Relaxed surfaces of ZnMoO4 (P-1)

Miller indices refer to the conventional cell with roughly a = 7.0 Å, b = 8.4 Å, c = 9.6 Å, alpha = 96.3°, beta = 106.7°, gamma = 103.3°. A slab's termination, or an adsorbate's site, needn't be the most stable one. Unless it was free, the lattice is the bulk crystal's, which may come from another functional.

A (01-1) slab with H added as an adsorbate (1 H, 12 Mo, 48 O and 12 Zn atoms, net moment 1 μB), relaxed in r2SCAN with the first 51 atoms held:
73
Lattice="6.9552 0 0 -2.4222 11.1554 0 0 0 26.5257" pbc="T T F"
O 2.595 2.038 6.047
O -1.281 6.52 6.244
O 4.034 8.936 6.232
O 5.651 2.678 6.282
O 2.122 11.144 6.3
O 0.073 9.051 6.439
Zn 0.73 2.401 6.588
O 0.795 4.369 6.732
Mo 4.18 1.62 6.753
Zn 5.663 4.683 6.839
Mo -1.429 8.186 6.848
Zn 2.082 9.109 6.773
O 3.647 4.62 6.995
O 2.047 7.011 7.085
Mo 2.135 5.33 7.52
O 0.622 1.201 8.084
O 4.015 1.653 8.486
O -1.598 8.112 8.589
O 2.134 9.5 8.735
O 5.899 4.64 8.821
O 2.041 5.159 9.275
Mo 0.674 1.018 9.844
O -1.51 10.498 10.255
Mo 1.861 9.336 10.442
O 6.114 1.595 10.494
Zn 4.087 1.687 10.542
O 2.002 2.049 10.521
Mo 5.561 4.766 10.522
Zn -1.581 8.437 10.534
O 0.482 8.283 10.711
O 4.111 3.704 10.84
Zn 2.047 4.049 10.876
O 5.142 6.404 10.858
O 1.539 10.961 11.111
O 3.368 8.635 11.152
O 0.121 4.294 11.363
O -1.399 8.584 12.663
O 4.139 1.918 12.915
O 2.31 4.243 12.874
Zn 3.631 8.83 13.15
O 0.535 6.474 13.168
O 1.567 9.175 13.186
O 5.195 4.595 13.314
Zn 4.013 0.036 13.483
O 1.986 0.128 13.532
Zn 0.304 4.441 13.492
Mo 0.117 8.112 13.503
O 3.675 10.83 13.505
Mo 3.816 3.542 13.584
O 0.232 2.381 13.771
Mo 0.471 0.705 14.182
O 3.635 7.736 14.745
O -0.21 8.23 15.211
O 3.543 3.367 15.292
O 0.265 4.707 15.441
O 4.09 0.07 15.542
O 0.523 0.547 15.95
Mo 3.566 7.558 16.497
O 3.733 5.877 16.909
O 2.04 8.215 17.049
Zn 3.431 3.82 17.221
Mo 0.121 4.802 17.197
Zn 0.021 8.18 17.211
Mo 3.926 0.098 17.275
O 4.888 8.535 17.284
Zn -1.992 10.483 17.419
O 3.565 1.729 17.74
O 5.437 3.781 17.715
O 0.041 10.197 17.747
O 1.625 4.004 17.842
O -0.039 6.416 17.969
O 3.099 10.86 17.983
H 5.607 2.932 18.139

A (01-1) slab with H added as an adsorbate (1 H, 12 Mo, 48 O and 12 Zn atoms, net moment 1 μB), relaxed in r2SCAN with the first 51 atoms held:
73
Lattice="6.9552 0 0 -2.4222 11.1554 0 0 0 26.5257" pbc="T T F"
O 2.595 2.038 6.047
O -1.281 6.52 6.244
O 4.034 8.936 6.232
O 5.651 2.678 6.282
O 2.122 11.144 6.3
O 0.073 9.051 6.439
Zn 0.73 2.401 6.588
O 0.795 4.369 6.732
Mo 4.18 1.62 6.753
Zn 5.663 4.683 6.839
Mo -1.429 8.186 6.848
Zn 2.082 9.109 6.773
O 3.647 4.62 6.995
O 2.047 7.011 7.085
Mo 2.135 5.33 7.52
O 0.622 1.201 8.084
O 4.015 1.653 8.486
O -1.598 8.112 8.589
O 2.134 9.5 8.735
O 5.899 4.64 8.821
O 2.041 5.159 9.275
Mo 0.674 1.018 9.844
O -1.51 10.498 10.255
Mo 1.861 9.336 10.442
O 6.114 1.595 10.494
Zn 4.087 1.687 10.542
O 2.002 2.049 10.521
Mo 5.561 4.766 10.522
Zn -1.581 8.437 10.534
O 0.482 8.283 10.711
O 4.111 3.704 10.84
Zn 2.047 4.049 10.876
O 5.142 6.404 10.858
O 1.539 10.961 11.111
O 3.368 8.635 11.152
O 0.121 4.294 11.363
O -1.399 8.584 12.663
O 4.139 1.918 12.915
O 2.31 4.243 12.874
Zn 3.631 8.83 13.15
O 0.535 6.474 13.168
O 1.567 9.175 13.186
O 5.195 4.595 13.314
Zn 4.013 0.036 13.483
O 1.986 0.128 13.532
Zn 0.304 4.441 13.492
Mo 0.117 8.112 13.503
O 3.675 10.83 13.505
Mo 3.816 3.542 13.584
O 0.232 2.381 13.771
Mo 0.471 0.705 14.182
O 3.555 7.752 14.786
O -0.236 8.243 15.205
O 3.54 3.379 15.291
O 0.293 4.792 15.437
O 1.637 11.042 15.58
O 0.584 0.527 15.93
Mo 3.484 7.568 16.54
O 3.568 5.884 16.955
Zn -0.012 8.13 17.134
O 1.993 8.294 17.137
Mo 0.099 4.689 17.175
Mo 4.072 0.246 17.317
Zn 3.532 3.731 17.272
O 4.865 8.508 17.288
Zn -2.036 10.494 17.41
O 5.557 3.821 17.566
O 1.579 3.942 17.804
O -0.053 6.346 17.822
O 3.478 1.799 17.882
O -0.085 10.23 17.877
O 5.702 0.001 18.031
H 0.01 10.144 18.834

A (2-10) slab (24 Mo, 96 O and 24 Zn atoms), relaxed in r2SCAN with the first 72 atoms held:
144
Lattice="9.6946 0 0 3.9522 16.2457 0 0 0 29.4858" pbc="T T F"
O 6.589 10.669 11.735
O 4.152 13.807 11.667
O 11.18 12.559 11.763
Zn 5.638 12.41 11.874
O 8.897 15.955 11.989
O 2.243 1 12.341
Mo 4.651 4.299 12.275
O 7.136 13.726 12.329
Mo 8.054 9.904 12.432
O 11.688 15.588 12.36
Zn 6.56 1.026 12.484
O 5.452 2.764 12.52
O 9.646 4.486 12.539
O 5.683 5.617 12.842
O 8.263 2.039 12.927
Zn 1.533 5.672 12.935
Mo 12.952 14.62 13.027
O 3.06 4.359 13.142
O 4.476 8.792 13.059
Mo 8.232 14.777 13.174
Zn 6.003 7.479 13.266
O 8.969 11.112 13.274
O 1.853 7.534 13.359
O 7.585 8.664 13.662
O 11.779 10.387 13.681
Zn 10.671 12.125 13.717
Mo 9.177 3.246 13.769
O 9.496 13.809 13.84
Mo 2.886 8.852 13.926
O 5.293 12.151 13.86
O 4.353 15.67 13.872
O 12.286 13.442 14.212
Zn 1.899 0.741 14.327
O 6.051 0.591 14.438
O 0.948 2.481 14.465
O 7.337 15.589 14.533
O 3.594 2.031 15.02
O 8.185 3.921 15.048
O 10.852 5.168 14.952
Zn 2.643 3.771 15.159
O 5.903 7.316 15.274
O 4.141 5.088 15.614
O 8.693 6.949 15.645
O 3.201 8.607 15.626
Mo 5.609 11.906 15.56
Mo 5.06 1.266 15.716
Zn 7.518 8.633 15.769
O 6.41 10.371 15.805
O 10.604 12.093 15.824
O 6.641 13.224 16.127
O 9.22 9.646 16.212
Zn 12.186 13.279 16.22
O 1.482 0.153 16.344
Mo 9.957 5.981 16.312
O 4.018 11.966 16.427
Mo 5.237 6.138 16.458
O 5.974 2.473 16.559
Zn 6.961 15.086 16.55
O 12.506 15.141 16.644
O 4.591 0.026 16.947
O 8.785 1.748 16.966
Zn 7.676 3.486 17.002
O 2.299 3.512 17.145
O 6.501 5.17 17.125
Mo 10.135 10.853 17.054
Mo 9.586 0.213 17.211
O 11.054 7.031 17.157
O 9.292 4.803 17.497
Zn 2.857 8.348 17.611
O 7.009 8.198 17.723
O 4.342 6.951 17.818
O 11.601 10.088 17.75
O 7.358 13.035 7.295
O 7.825 1.64 7.784
O 5.69 3.398 8.315
O 3.164 6.054 8.423
Zn 4.79 5.017 8.696
O 6.143 6.433 8.769
O 8.005 8.585 8.755
O 10.812 8.041 8.949
Mo 7.026 2.44 9.039
Mo 7.667 12.983 8.953
Zn 9.559 9.732 9.333
O 8.512 11.468 9.337
O 12.657 13.245 9.313
O 8.646 14.424 9.381
O 11.239 10.785 9.539
Mo 2.34 7.027 9.661
Mo 7.311 7.31 9.739
Zn 4.523 14.336 9.75
O 3.418 1.109 9.755
O 6.035 13.084 9.821
O 8.147 3.511 9.885
O 4.772 16.197 10.012
Zn 8.915 16.177 10.007
O 6.42 1.177 10.244
O 8.552 6.21 10.266
O 1.198 2.852 10.385
O 3.519 8.073 10.447
Mo 12.177 11.953 10.43
Zn 9.689 4.494 10.532
Mo 1.893 1.25 10.627
O 4.351 4.573 10.584
O 1.566 5.886 10.855
O 3.981 11.1 11.028
O 6.4 8.038 11.176
O 9.118 9.201 11.233
Zn 4.867 9.365 11.164
Zn 3.628 11.392 18.321
O 9.071 11.557 18.253
O 11.789 12.719 18.31
O 4.514 9.658 18.458
O 6.928 14.871 18.631
Mo 2.649 3.262 18.859
O 4.143 16.184 18.902
Zn 4.548 0.018 18.954
O 4.976 12.684 19.039
O 3.344 1.66 19.101
Mo 6.013 8.805 19.056
O 7.817 3.335 19.242
O 9.637 14.548 19.22
O 3.723 4.561 19.473
Zn 9.274 4.581 19.479
O 6.09 1.001 19.6
O 1.124 3.403 19.731
Zn 3.972 6.421 19.736
O 2.459 7.673 19.665
Mo 10.878 13.448 19.747
Mo 6.155 13.731 19.825
O 6.95 9.973 19.946
O 9.543 6.334 20.105
O 9.677 9.289 20.149
O 5.532 7.512 20.173
Zn 8.63 11.025 20.153
Mo 7.211 2.072 20.447
Mo 10.523 7.775 20.533
O 7.377 12.717 20.536
O 10.185 12.173 20.731
O 12.046 14.325 20.717
Zn 13.399 15.74 20.789
O 5.331 14.703 21.063
O 8.547 1.114 21.171
O 6.412 2.872 21.702
O 10.831 7.722 22.19

A (01-2) slab (18 Mo, 72 O and 18 Zn atoms), relaxed in r2SCAN:
108
Lattice="6.9552 0 0 -0.7282 17.2153 0 0 0 29.8311" pbc="T T F"
O 0.973 13.89 7.043
O 5.907 15.722 7.614
Mo 0.564 15.102 8.134
O 2.094 16.233 8.122
Zn 4.069 15.834 8.194
O 0.934 11.015 8.823
O 3.95 14.184 9.228
O 4.923 0.288 9.288
Zn 2.829 0.497 9.486
O 0.812 0.283 9.605
O 2.838 2.402 9.682
O 0.399 14.333 9.716
O 6.105 9.252 10.102
Mo 0.66 10.215 10.272
O 4.247 11.533 10.294
Mo 6.276 0.79 10.374
Zn 4.215 9.641 10.504
O 6.25 2.516 10.609
O 1.252 4.634 10.631
O 2.232 9.283 10.653
Mo 4.009 13.236 10.696
Mo 2.725 3.685 10.904
O 4.232 4.632 10.854
Zn 6.244 4.462 11.165
O 2.323 16.849 11.283
O 0.39 11.495 11.51
O 2.504 13.439 11.548
Zn 0.474 13.508 11.525
O 6.321 6.474 11.565
O 5.346 13.826 11.754
O 5.421 17.179 11.93
O 4.331 8.499 12.131
O 2.557 2.93 12.478
Mo 5.911 7.755 12.639
Zn 2.362 8.608 12.597
O 0.332 8.947 12.697
O 0.516 15.176 12.724
Zn 5.425 15.51 12.921
Mo 1.973 16.271 12.882
O 6.259 4.052 13.125
O 3.495 15.498 13.451
O 2.478 10.388 13.573
Zn 0.393 10.815 13.63
O 2.353 7.008 13.676
O 2.29 0.426 13.844
O 5.321 10.793 13.767
O 0.545 12.731 13.961
O 5.697 7.102 14.228
Zn 2.555 2.41 14.374
O 4.609 2.17 14.495
Mo 5.995 3.245 14.638
Mo 3.809 11.068 14.608
O 5.669 14.876 14.818
O 2.645 4.448 14.946
O 3.582 12.767 14.885
O 0.558 2.339 15.013
Mo 2.418 6.148 15.223
Mo 0.232 13.97 15.193
O 1.617 15.046 15.336
Zn 3.672 14.805 15.457
O 0.53 10.114 15.603
O 5.682 4.485 15.87
O 3.937 16.79 15.987
O 0.905 6.422 16.064
Zn 5.834 6.4 16.201
O 3.874 10.208 16.155
O 3.749 6.827 16.259
O 2.732 1.718 16.38
O -0.032 13.163 16.707
Mo 4.253 0.945 16.949
Zn 0.802 1.705 16.91
O 5.711 2.04 17.107
O 5.895 8.268 17.134
Zn 3.865 8.608 17.235
Mo 0.316 9.46 17.192
O 3.67 14.285 17.353
O 1.896 8.717 17.7
O 0.806 0.036 17.901
O 0.881 3.39 18.077
Zn 5.753 3.707 18.306
O 3.722 3.776 18.283
O 5.837 5.721 18.321
O -0.094 10.741 18.266
O 3.904 0.366 18.549
Zn -0.017 12.753 18.666
Mo 3.502 13.53 18.927
O 1.995 12.583 18.977
Mo 2.218 3.979 19.135
O 3.995 7.932 19.178
O 4.975 12.582 19.201
O -0.024 14.699 19.222
Zn 2.012 7.574 19.328
O 1.98 5.683 19.538
Mo -0.049 16.425 19.458
Mo 5.567 7 19.559
O 0.121 7.963 19.729
O 5.828 2.882 20.115
O 3.389 14.813 20.15
O 5.415 16.933 20.226
Zn 3.398 16.718 20.346
O 1.304 16.927 20.543
O 2.277 3.031 20.603
O 5.293 6.201 21.008
Zn 2.158 1.381 21.637
O 4.132 0.982 21.709
Mo 5.663 2.114 21.697
O 0.32 1.494 22.217
O 5.254 3.325 22.788

A (100) slab (12 Mo, 48 O and 12 Zn atoms), relaxed in r2SCAN with the first 33 atoms held:
72
Lattice="8.3411 0 0 -1.1132 9.6305 0 0 0 28.6612" pbc="T T F"
O -0.822 7.181 11.644
O 1.551 0.17 11.679
O 6.696 3.014 11.7
Zn -0.093 1.686 11.805
Mo 4.938 8.666 11.987
Mo 5.28 3.954 12.059
Zn 3.084 1.304 12.242
O 3.522 9.606 12.347
O 1.44 2.82 12.368
O 2.699 5.44 12.403
O 4.106 2.918 12.986
O 5.755 5.282 13.055
Mo 1.695 4.325 13.31
O 5.623 8.075 13.542
O 0.157 5.068 13.605
Zn 7.204 6.632 13.61
O 7.742 1.281 13.73
O 2.873 0.86 14.327
O 0.335 7.918 14.265
O 2.395 3.934 14.931
Zn 3.814 2.506 15.037
O 3.09 8.004 15.101
Mo 1.546 8.864 15.099
Mo 7.259 1.542 15.388
O 5.715 2.403 15.386
Zn 4.992 7.901 15.45
O 6.411 6.473 15.556
O 0.13 2.489 16.222
O 5.932 9.547 16.16
O 1.064 9.126 16.757
O 3.183 2.332 16.946
Zn 1.601 3.775 16.877
O 0.308 5.339 16.883
O 1.011 3.422 7.286
O 4.5 3.125 7.932
O 2.997 0.654 7.951
O 5.828 0.593 8.49
Mo 4.271 1.489 8.689
Zn 5.61 4.279 8.838
Mo 0.568 3.746 8.877
O 7.386 4.724 8.852
Zn 7.582 0.497 9.107
O -0.616 8.685 9.167
O 0.189 2.138 9.69
O 1.856 4.677 9.661
O 3.899 1.748 10.409
O 1.703 7.527 10.365
O 4.672 4.675 10.498
Zn 2.989 6.025 10.543
Mo 0.172 8.297 10.707
O 4.445 7.378 10.921
O 7.195 0.123 11.118
Mo 7.114 6.07 17.172
O 3.016 5.192 17.499
O 4.653 7.583 17.604
O 6.086 4.893 17.947
O 7.373 7.512 18.214
Zn 5.632 9.228 18.159
O 5.134 0.76 18.294
Mo 3.494 6.491 18.538
Mo 3.661 1.672 18.566
Zn 0.518 8.677 18.648
O 1.272 3.066 18.758
O 2.064 7.383 19.025
O 8.112 0.487 19.113
O 2.524 0.578 19.366
O 4.072 2.948 19.685
Zn 5.498 4.233 19.727
Mo 0.149 2.168 19.817
O 4.37 5.836 19.936
O 7.015 3.148 20.053
O 0.86 1.991 21.333

A (11-2) slab (18 Mo, 72 O and 18 Zn atoms), relaxed in r2SCAN with the first 44 atoms held:
108
Lattice="11.4153 0 0 -2.7735 11.5681 0 0 0 27.6748" pbc="T T F"
O 3.003 3.395 11.463
Zn 9.246 0.378 11.598
O -0.841 4.808 11.579
O 5.594 4.931 11.671
O 7.297 0.623 12.087
O 2.317 0.746 12.178
Zn 3.645 5.176 12.159
O 9.888 2.159 12.294
Mo 9.85 6.2 12.362
O 0.402 9.636 12.549
O 3.729 9.582 12.694
O 7.571 10.82 12.727
Zn 6.375 6.541 12.848
O 8.21 5.785 12.96
O 4.865 1.699 13.343
Zn 2.909 2.353 13.333
O 4.386 6.821 13.258
O 0.981 3.062 13.428
Mo 6.567 1.369 13.569
O -0.549 6.831 13.717
Mo 10.73 2.763 13.764
O 6.94 8.253 13.785
O 7.427 2.855 13.89
Mo 3.637 8.345 13.911
O 3.5 4.278 13.957
Mo 7.8 9.739 14.106
O 1.971 8.046 14.247
Zn 0.042 8.755 14.342
O -1.913 9.409 14.332
O 9.981 4.287 14.417
O 6.157 5.323 14.715
Zn 7.992 4.567 14.827
O 6.796 0.288 14.948
O 10.638 1.526 14.981
O 2.549 1.472 15.126
Mo 4.517 4.908 15.313
O 4.479 8.949 15.381
Zn -0.694 5.932 15.516
O 0.635 10.362 15.497
O 7.07 10.485 15.588
O 8.772 6.177 16.004
O 3.793 6.3 16.096
Zn 5.121 10.73 16.077
O -0.051 7.714 16.211
O 8.264 1.557 7.179
O 6.438 10.636 7.995
O 2.871 6.848 8.15
Zn 4.654 6.389 8.281
O 5.582 8.056 8.431
Mo 8.364 0.494 8.488
O 2.819 4.176 8.786
O 5.977 5.186 8.752
O 6.637 0.066 9.023
O 8.271 8.888 9.213
O 3.139 1.436 9.291
Zn 5.001 1.005 9.382
O 0.347 7.625 9.372
Mo 2.081 7.393 9.661
Zn -1.312 8.598 9.693
Mo 6.575 8.786 9.698
O 9.286 1.367 9.846
Mo 2.313 2.944 9.849
O 0.534 2.854 9.879
O 5.829 2.664 9.984
O -0.677 10.366 10.044
O 2.842 8.901 10.066
Mo 6.446 4.267 10.205
O 8.189 4.155 10.319
Zn 10.074 3.12 10.48
O 5.788 10.223 10.547
Zn 3.799 10.505 10.88
O 1.98 11.376 10.943
O 2.477 6.273 10.984
O 6.548 7.574 10.963
O -1.761 7.517 11.257
Mo 0.288 10.939 11.41
Mo 2.664 0.169 16.265
O 4.712 3.591 16.418
O 7.819 3.534 16.712
O 0.475 4.835 16.691
O -1.802 11.301 16.732
Zn 10.568 0.603 16.795
O 8.579 0.885 17.128
Zn 4.293 7.988 17.194
O 6.178 6.953 17.356
Mo 7.921 6.841 17.47
O 3.629 0.742 17.631
O 0.11 2.207 17.609
O 8.538 8.444 17.691
Mo 0.638 8.164 17.826
O 2.418 8.254 17.795
O 5.081 9.741 17.829
Mo 7.792 2.322 17.977
Zn 4.264 2.51 17.982
Mo 0.87 3.715 18.014
O 2.605 3.483 18.303
Zn -2.05 10.103 18.292
O -0.187 9.672 18.384
O 6.096 2.22 18.462
O 7.73 11.042 18.652
O 8.39 5.922 18.923
O 0.132 6.932 18.889
O 8.785 3.052 19.244
Mo 6.003 10.614 19.187
Zn 9.713 4.719 19.394
O 0.081 4.26 19.524
O 7.928 0.472 19.68
O 6.103 9.551 20.495

A (101) slab (18 Mo, 72 O and 18 Zn atoms), relaxed in r2SCAN with the first 44 atoms held:
108
Lattice="8.3411 0 0 0.2994 13.4819 0 0 0 28.5832" pbc="T T F"
O 4.935 8.691 11.549
O 1.542 0.587 11.554
O 7.035 6.775 11.868
Zn 8.547 10.452 11.891
O 4.595 0.103 12.115
Zn 3.383 9.908 12.092
O 1.747 6.292 12.429
O 6.995 11.669 12.433
Zn 3.014 1.404 12.744
O 7.823 4.405 12.873
O 1.739 11.18 12.927
O 4.503 5.967 13.204
Mo 5.579 12.323 13.198
O 8.041 9.177 13.389
O 1.72 2.775 13.496
Zn 6.405 5.711 13.462
O 4.405 10.97 13.516
Mo 2.959 6.725 13.613
O 3.173 8.522 13.711
O 4.464 2.325 13.876
Mo 0.182 3.287 14.11
O 2.999 13.464 14.209
O 7.519 1.875 14.374
Mo 1.994 12.052 14.473
O 6.054 13.014 14.707
O 7.345 6.817 14.872
Mo 7.559 8.615 14.97
O 6.113 4.369 15.067
Zn 4.113 9.629 15.122
O 0.456 12.564 15.087
O 2.477 6.163 15.195
Mo 4.938 3.016 15.385
O 6.015 9.372 15.379
O 0.438 4.159 15.657
O 2.694 10.934 15.711
Zn 7.204 0.453 15.839
O 3.522 3.67 16.15
O 0.429 9.048 16.155
O 5.623 1.754 16.469
Zn 7.135 5.431 16.491
Zn 1.971 4.887 16.693
O 3.482 8.564 16.715
O 0.335 1.27 17.029
O 5.583 6.648 17.034
O 7.8 3.313 7.402
O 5.5 5.163 7.561
Zn 1.006 2.48 7.959
O 3.221 11.252 8.072
O 0.724 9.373 8.246
O 2.711 3.132 8.328
O 6.094 11.1 8.417
Mo 6.503 3.995 8.458
Zn 4.47 6.453 8.538
O 3.082 7.733 8.544
O 0.791 0.798 8.783
Zn 7.805 10.643 8.916
O 4.309 0.025 9.145
O 5.479 2.712 9.087
Mo 4.517 11.727 9.071
O 5.956 7.493 9.233
Mo 1.628 8.336 9.36
O 7.247 4.747 9.831
O 0.658 6.944 9.795
Mo 3.052 3.68 10.002
O 3.967 5.184 9.985
O 0.444 11.845 10.202
Mo 0.332 0.152 10.367
Zn 5.191 1.152 10.426
O 7.521 9.435 10.567
O 1.479 4.022 10.655
O 4.216 11.128 10.712
O 7.129 0.88 10.78
Mo 6.371 8.075 10.82
O 1.964 9.221 10.881
O 3.742 2.437 11.099
Zn 0.25 5.509 11.228
Zn 1.927 9.83 17.355
O 6.776 12.902 17.484
O 0.213 6.118 17.703
O 3.089 0.977 17.804
Mo 4.147 7.264 17.763
O 6.301 4.211 17.871
O 0.698 11.318 17.928
O 2.997 5.904 18.016
Zn 5.027 0.705 18.157
Mo 1.545 1.705 18.216
O 1.733 3.495 18.381
O 6.551 10.155 18.598
Mo 7.466 11.659 18.581
O 1.518 8.395 18.788
O 3.271 10.592 18.752
Mo 0.549 7.003 19.223
O 4.562 7.847 19.35
O 5.91 1.832 19.438
Mo 6 3.612 19.513
O 5.039 12.627 19.497
Zn 2.713 4.696 19.667
O 1.087 1.059 19.8
O 7.436 7.606 20.039
Zn 6.048 8.886 20.045
Mo 4.014 11.344 20.125
O 4.424 4.239 20.167
O 1.453 5.966 20.337
O 7.806 12.207 20.256
O 7.296 4.087 20.512
Zn 1.171 12.859 20.624
O 5.018 10.176 21.022
O 2.718 12.026 21.181

A (-111) slab (12 Mo, 48 O and 12 Zn atoms), relaxed in r2SCAN:
72
Lattice="9.7151 0 0 0.7784 10.1126 0 0 0 26.2155" pbc="T T F"
O 4.018 6.553 7.05
O 1.137 2.796 7.362
O 7.603 9.078 7.391
Mo 3.955 7.21 8.597
O 5.163 8.507 8.735
O 2.264 7.742 8.907
Mo 1.114 3.086 9.019
Mo 7.263 9.128 9.027
O 9.85 4.571 9.343
O 5.654 0.556 9.439
O 2.903 3.179 9.597
O 7.255 7.338 9.725
O 0.4 1.674 9.772
O 4.488 5.918 9.802
O 8.938 9.463 9.782
Zn 4.271 1.758 9.946
Zn 8.574 5.879 9.899
Zn 0.774 8.336 9.866
Zn 3.669 4.534 10.919
O 7.725 2.229 11.116
O 7.273 5.021 11.06
Zn 5.873 6.804 11.1
O 9.879 6.838 11.098
O 3.248 0.743 11.24
Zn 9.042 0.754 11.21
O 5.042 3.082 11.22
O 1.567 9.375 11.342
O 4.137 8.071 11.507
Mo 6.731 3.474 11.778
Mo 3.248 9.489 11.971
O 2.154 4.946 12.058
O 5.041 5.481 12.461
Mo 0.889 6.064 12.58
O 6.729 7.887 12.614
O 0.589 1.619 12.708
O 8.644 9.997 12.749
O 6.944 3.463 13.507
O 9.382 5.198 13.467
O 1.582 7.307 13.601
Mo 7.423 9.13 13.635
O 3.27 9.714 13.755
O 5.379 0.136 14.157
Mo 5.064 5.706 14.245
Mo 0.802 1.608 14.438
O 4.174 7.124 14.708
O 6.745 5.82 14.873
O 2.491 2 14.995
O 4.285 4.339 14.976
Zn 8.206 4.329 15.005
O 9.523 2.853 15.099
Zn 2.439 8.391 15.116
O 8.148 8.357 15.118
O 0.26 0.061 15.156
Zn 3.864 0.549 15.296
Zn 3.262 3.325 16.269
Zn 7.537 6.859 16.35
Zn 9.453 9.316 16.317
O 7.133 3.408 16.443
O 9.088 5.732 16.434
O 3.823 9.276 16.413
O 1.056 7.857 16.491
O 4.63 1.903 16.619
O 1.879 4.526 16.776
O 7.398 0.511 16.872
Mo 6.419 1.996 17.197
Mo 1.048 6.067 17.188
O 6.048 7.453 17.309
O 3.148 6.688 17.48
Mo 4.356 7.985 17.619
O 0.709 6.117 18.825
O 6.396 2.286 18.854
O 4.293 8.642 19.165
